Relaxed point defects in Hg2OCl2 (P-1)

Each is one defect in a periodic cell, named by the atoms that it adds and removes. Nearby atoms may have rearranged, and its site needn't be the most stable one. Unless it was free, the lattice is the bulk crystal's, which may come from another functional.

One O vacancy (Cl20Hg20O9, charge +2), loosely relaxed in r2SCAN+rVV10:
49
Lattice="8.6679 -6.643 0.0091 3.9197 5.5979 -8.6535 6.5716 1.3396 8.7647" pbc="T T T"
Hg 9.709 0.813 -5.865
Cl 9.07 -1.976 -4.555
Cl 12.996 -2.004 -4.489
Cl 8.173 4.761 -4.512
Cl 7.358 1.306 -4.169
Cl 11.226 1.193 -4.102
Hg 6.658 -1.599 -2.811
Hg 10.483 -1.512 -2.772
Hg 9.575 5.143 -2.682
Hg 14.268 -1.54 -2.621
O 4.375 -1.672 -1.515
Cl 12.968 2.287 -1.502
Cl 8.972 2.282 -1.377
O 8.055 -1.399 -1.259
O 11.904 -1.261 -1.279
Cl 5.417 1.678 -1.299
Cl 10.426 -4.54 -1.226
O 15.6 -1.308 -1.08
O 10.856 5.387 -1.068
Hg 3.909 0.154 -0.201
Hg 8.005 -3.267 -0.009
Hg 11.477 0.271 0.009
Hg 11.008 3.583 0.093
Hg 11.829 -3.139 0.164
Hg 7.626 0.031 0.182
Hg 15.209 0.265 0.158
Hg 18.931 0.289 0.185
Hg 7.256 3.439 0.196
O 11.081 1.807 1.332
O 8.029 -5.081 1.354
Cl 2.418 -0.82 1.38
O 14.826 1.86 1.382
Cl 5.991 -2.006 1.538
Cl 9.85 -1.935 1.501
Cl 13.694 -2.592 1.635
O 7.106 1.492 1.599
Cl 8.954 4.683 1.738
Hg 9.555 -4.833 2.769
Hg 5.189 1.357 2.883
Hg 12.475 2.058 2.876
Hg 8.592 1.893 3.081
Cl 11.509 -4.341 3.982
Cl 11.983 -0.656 3.988
Cl 7.95 -0.933 4.119
Cl 10.194 2.39 4.7
Cl 6.435 2.246 4.892
Hg 9.548 -0.607 5.769
Cl 12.975 -3.385 7.226
Hg 10.947 -2.023 8.598

One O vacancy (Cl20Hg20O9, charge +1, atomic moments summing to 0.8 μB), relaxed in r2SCAN+rVV10:
49
Lattice="8.6679 -6.643 0.0091 3.9197 5.5979 -8.6535 6.5716 1.3396 8.7647" pbc="T T T"
O 11.93 0.377 -7.251
Cl 6.182 3.744 -7.309
Hg 9.713 0.692 -5.847
Cl 9.075 -2.071 -4.53
Cl 12.887 -2.012 -4.527
Cl 8.041 4.62 -4.511
Cl 7.355 1.181 -4.133
Cl 11.189 1.182 -4.066
Hg 6.647 -1.59 -2.818
Hg 9.478 5.18 -2.758
Hg 10.462 -1.528 -2.735
Hg 14.274 -1.517 -2.73
Cl 5.479 2.253 -1.455
Cl 13.143 2.346 -1.483
Cl 9.262 2.255 -1.438
O 4.37 -1.368 -1.272
O 8.103 -1.357 -1.338
O 11.901 -1.273 -1.266
O 15.68 -1.211 -1.245
O 10.828 5.459 -1.207
Cl 10.522 -4.694 -1.067
Hg 8.127 -3.293 0.004
Hg 11.49 0.236 0.043
Hg 7.232 3.456 -0.012
Hg 11.066 3.584 0.023
Hg 12.029 -3.217 0.13
Hg 7.706 0.081 0.051
Hg 15.251 0.27 0.082
Hg 18.968 0.239 0.175
Hg 4.236 0.07 0.34
O 7.222 1.538 1.42
O 11.081 1.754 1.359
O 14.846 1.772 1.395
Cl 9.816 -2.036 1.472
Cl 6.094 -2.159 1.589
Cl 13.665 -2.243 1.619
Cl 8.834 4.62 1.59
Hg 5.003 1.363 2.582
Hg 9.496 -4.922 2.827
Hg 12.481 2.03 2.875
Hg 8.593 1.925 2.979
Cl 11.345 -4.39 4.138
Cl 11.804 -0.681 4.129
Cl 8.044 -0.807 4.284
Cl 6.163 2.257 4.555
Cl 10.085 2.487 4.683
Hg 9.487 -0.227 6.037
Cl 13.068 -3.146 7.216
Hg 10.923 -1.96 8.687

One O vacancy (Cl48Hg48O23), loosely relaxed in r2SCAN+rVV10:
119
Lattice="12.4998 -6.584 0.0331 -0.9164 12.2998 -8.6385 9.3993 8.1593 8.8279" pbc="T T T"
O 7.304 7.122 -7.266
O 11.042 7.164 -7.193
Cl 1.328 10.189 -7.153
Cl 5.269 10.147 -7.054
Hg 4.933 7.408 -5.827
Hg 8.725 7.426 -5.765
Hg 12.449 7.449 -5.698
Cl 4.239 4.658 -4.547
Cl 8.051 4.699 -4.469
Cl 11.867 4.713 -4.419
Cl 3.199 11.236 -4.378
Cl 7.079 11.439 -4.438
Cl 10.885 11.511 -4.419
Cl 5.162 14.541 -4.19
Cl 14.101 7.91 -4.142
Cl 11.23 1.115 -4.043
Cl 2.533 7.778 -4.044
Cl 6.35 7.893 -4.027
Cl 10.155 7.96 -3.988
Hg 10.493 -1.586 -2.74
Hg 1.833 5.077 -2.75
Hg 5.635 5.159 -2.736
Hg 9.472 5.192 -2.683
Hg 13.311 5.236 -2.657
Hg 4.659 11.91 -2.686
Hg 8.48 11.947 -2.656
Hg 12.31 12.015 -2.637
Hg 16.135 12.054 -2.619
Cl 5.493 2.341 -1.516
Cl 9.315 2.354 -1.45
Cl 13.105 2.407 -1.382
Cl 4.439 9.027 -1.352
Cl 8.25 9.116 -1.358
Cl 12.095 9.162 -1.375
O 8.124 -1.37 -1.304
O 11.947 -1.284 -1.269
O 3.274 5.377 -1.292
Cl 15.907 9.222 -1.339
Cl 7.207 15.871 -1.344
Cl 11.066 15.908 -1.31
Cl 1.762 2.081 -1.212
O 7.079 5.437 -1.243
O 10.925 5.482 -1.214
O 14.758 5.541 -1.188
O 6.113 12.204 -1.217
O 9.931 12.243 -1.189
O 13.752 12.322 -1.162
O 17.581 12.357 -1.146
Hg 8.181 -3.273 0.036
Hg 7.778 0.115 0.047
Hg 3.444 3.384 0.043
Hg 7.248 3.504 0.036
Hg 11.989 -3.182 0.115
Hg 11.531 0.186 0.083
Hg 11.024 3.568 0.122
Hg 14.85 3.622 0.144
Hg 2.836 6.82 0.075
Hg 6.674 6.902 0.113
Hg 10.516 6.955 0.137
Hg 6.177 10.29 0.13
Hg 10.019 10.328 0.137
Hg 5.677 13.657 0.145
Hg 9.011 17.08 0.147
Hg 14.325 7.012 0.158
Hg 13.839 10.392 0.152
Hg 17.661 10.438 0.19
Hg 9.505 13.711 0.165
Hg 13.317 13.811 0.168
Hg 17.136 13.813 0.214
Hg 12.838 17.203 0.168
Hg 20.866 13.85 0.274
Hg 4.161 0.12 0.368
O 7.364 1.609 1.366
O 11.095 1.647 1.44
O 14.907 1.694 1.471
O 6.257 8.359 1.475
O 10.096 8.427 1.484
O 13.913 8.486 1.506
O 17.732 8.528 1.536
O 9.077 15.184 1.514
O 12.895 15.305 1.501
Cl 9.932 -2.038 1.581
Cl 13.781 -2.049 1.572
Cl 5.014 4.535 1.552
Cl 8.927 4.746 1.599
Cl 12.758 4.78 1.643
Cl 7.94 11.483 1.643
Cl 11.763 11.559 1.64
Cl 16.598 4.83 1.661
Cl 15.594 11.602 1.677
Cl 19.41 11.619 1.741
Hg 4.876 1.384 2.52
Hg 8.681 1.913 2.94
Hg 12.524 1.938 2.924
Hg 16.359 1.989 2.939
Hg 7.703 8.672 2.943
Hg 11.54 8.733 2.957
Hg 15.363 8.769 2.98
Hg 19.193 8.808 3
Hg 10.519 15.483 2.983
Cl 15.625 -0.753 4.242
Cl 6.952 5.876 4.2
Cl 10.845 6.039 4.343
Cl 14.608 6.052 4.294
Cl 18.464 6.065 4.31
Cl 9.808 12.66 4.33
Cl 10.102 2.391 4.723
Cl 13.948 2.448 4.7
Cl 17.785 2.499 4.718
Cl 9.133 9.174 4.727
Cl 12.952 9.29 4.725
Cl 16.808 9.262 4.751
Hg 8.36 6.39 5.988
Hg 16.034 6.527 6.08
Hg 12.225 6.593 6.153
Cl 15.842 3.674 7.325
Cl 19.715 3.754 7.393
O 9.76 6.71 7.496
O 13.681 6.843 7.6

One O vacancy (Cl20Hg20O9, charge +2), loosely relaxed in HSE06:
49
Lattice="8.6679 -6.643 0.0091 3.9197 5.5979 -8.6535 6.5716 1.3396 8.7647" pbc="T T T"
Hg 9.681 0.761 -5.877
Cl 8.248 4.978 -4.594
Cl 9.058 -2.025 -4.489
Cl 13.014 -2.047 -4.541
Cl 7.377 1.441 -4.175
Cl 11.146 1.122 -4.095
Hg 6.66 -1.584 -2.809
Hg 10.501 -1.517 -2.77
Hg 14.249 -1.622 -2.663
Hg 9.634 5.115 -2.714
Cl 13.053 2.234 -1.545
Cl 9.075 2.247 -1.391
Cl 5.387 1.849 -1.295
Cl 10.455 -4.522 -1.243
O 7.938 -1.402 -1.18
O 11.852 -1.241 -1.24
O 15.456 -1.43 -1.038
O 10.824 5.361 -1.037
Hg 3.835 0.145 -0.534
Hg 8.005 -3.286 -0.002
Hg 11.491 0.358 -0.034
Hg 15.176 0.182 0.149
Hg 7.296 3.34 0.141
Hg 11.026 3.633 0.119
Hg 11.769 -3.067 0.195
Hg 19.012 0.283 0.228
Hg 7.542 0.003 0.259
O 8.159 -5.061 1.348
Cl 2.505 -0.686 1.291
O 14.859 1.783 1.349
O 11.202 1.906 1.295
Cl 5.933 -2.166 1.512
Cl 9.858 -1.887 1.508
O 7.144 1.495 1.625
Cl 8.815 4.72 1.69
Cl 13.608 -2.784 1.77
Hg 9.552 -4.768 2.848
Hg 12.52 2.161 2.889
Hg 5.149 1.678 3.109
Hg 8.619 1.884 3.056
Cl 12.052 -0.584 3.967
Cl 7.913 -1.037 4.067
Cl 11.287 -4.277 4.295
Cl 10.212 2.374 4.651
Cl 6.584 2.195 5.035
Hg 9.571 -0.769 5.642
O 10.897 -0.4 7.154
Cl 13.011 -3.417 7.252
Hg 10.965 -2.09 8.54

One O vacancy (Cl20Hg20O9, charge +1, atomic moments summing to 0.8 μB), loosely relaxed in HSE06:
49
Lattice="8.6679 -6.643 0.0091 3.9197 5.5979 -8.6535 6.5716 1.3396 8.7647" pbc="T T T"
O 11.98 0.382 -7.269
Cl 6.207 3.757 -7.306
Hg 9.701 0.714 -5.855
Cl 9.096 -2.088 -4.521
Cl 12.918 -2.01 -4.52
Cl 8.091 4.671 -4.542
Cl 7.327 1.198 -4.137
Cl 11.176 1.177 -4.1
Hg 6.673 -1.607 -2.83
Hg 10.478 -1.545 -2.752
Hg 9.5 5.164 -2.764
Hg 14.286 -1.535 -2.734
Cl 13.127 2.381 -1.485
Cl 5.453 2.21 -1.377
Cl 9.243 2.278 -1.428
O 4.335 -1.369 -1.266
O 8.075 -1.355 -1.33
O 11.859 -1.267 -1.254
O 15.635 -1.223 -1.227
O 10.792 5.447 -1.189
Cl 10.548 -4.692 -1.041
Hg 8.113 -3.279 0.014
Hg 7.692 0.079 0.049
Hg 11.481 0.247 0.034
Hg 7.237 3.44 -0.008
Hg 11.068 3.586 0.026
Hg 12.017 -3.178 0.134
Hg 15.248 0.269 0.077
Hg 18.986 0.237 0.181
Hg 4.195 0.054 0.32
O 11.131 1.763 1.342
O 7.21 1.505 1.434
O 14.886 1.772 1.379
Cl 9.796 -2.052 1.473
Cl 6.065 -2.112 1.552
Cl 8.831 4.603 1.579
Cl 13.661 -2.306 1.654
Hg 5.027 1.361 2.599
Hg 9.501 -4.901 2.826
Hg 12.467 2.047 2.887
Hg 8.566 1.932 2.976
Cl 11.364 -4.4 4.095
Cl 11.825 -0.688 4.149
Cl 8.054 -0.802 4.288
Cl 6.165 2.254 4.569
Cl 10.057 2.476 4.668
Hg 9.496 -0.239 6.02
Cl 13.077 -3.124 7.233
Hg 10.919 -1.967 8.676

One O vacancy (Cl20Hg20O9), relaxed in HSE06:
49
Lattice="8.6679 -6.643 0.0091 3.9197 5.5979 -8.6535 6.5716 1.3396 8.7647" pbc="T T T"
Cl 6.142 3.459 -7.207
Hg 9.7 0.72 -5.856
Cl 9.056 -2.136 -4.51
Cl 12.884 -2.026 -4.52
Cl 8.032 4.518 -4.412
Cl 7.313 1.064 -4.114
Cl 11.122 1.155 -4.063
Hg 6.644 -1.653 -2.767
Hg 10.474 -1.579 -2.772
Hg 14.305 -1.519 -2.754
Hg 9.495 5.212 -2.755
Cl 5.499 2.369 -1.504
Cl 9.301 2.353 -1.439
Cl 13.113 2.386 -1.444
O 8.082 -1.356 -1.304
O 11.879 -1.264 -1.306
Cl 10.455 -4.551 -1.173
O 4.257 -1.328 -1.222
O 15.677 -1.176 -1.244
O 10.851 5.523 -1.227
Hg 4.336 -3.254 -0.039
Hg 12.098 -3.225 0.047
Hg 7.751 0.131 0.025
Hg 11.481 0.19 0.04
Hg 7.237 3.526 0.011
Hg 11.053 3.566 0.024
Hg 8.163 -3.247 0.077
Hg 15.273 0.305 0.06
Hg 19.06 0.282 0.167
Hg 4.158 0.107 0.354
O 7.36 1.614 1.337
O 8.135 -5.198 1.402
O 11.092 1.658 1.378
O 14.892 1.785 1.382
Cl 9.919 -2.101 1.53
Cl 13.662 -2.114 1.55
Cl 6.141 -2.163 1.584
Cl 8.896 4.703 1.565
Hg 4.841 1.387 2.494
Hg 9.506 -4.898 2.909
Hg 8.624 1.949 2.928
Hg 12.452 1.942 2.895
Cl 11.789 -0.769 4.229
Cl 8.038 -0.788 4.283
Cl 11.167 -4.44 4.44
Cl 6.009 2.242 4.424
Cl 10.032 2.461 4.687
Hg 9.427 -0.229 6.063
Cl 13.08 -3.095 7.279
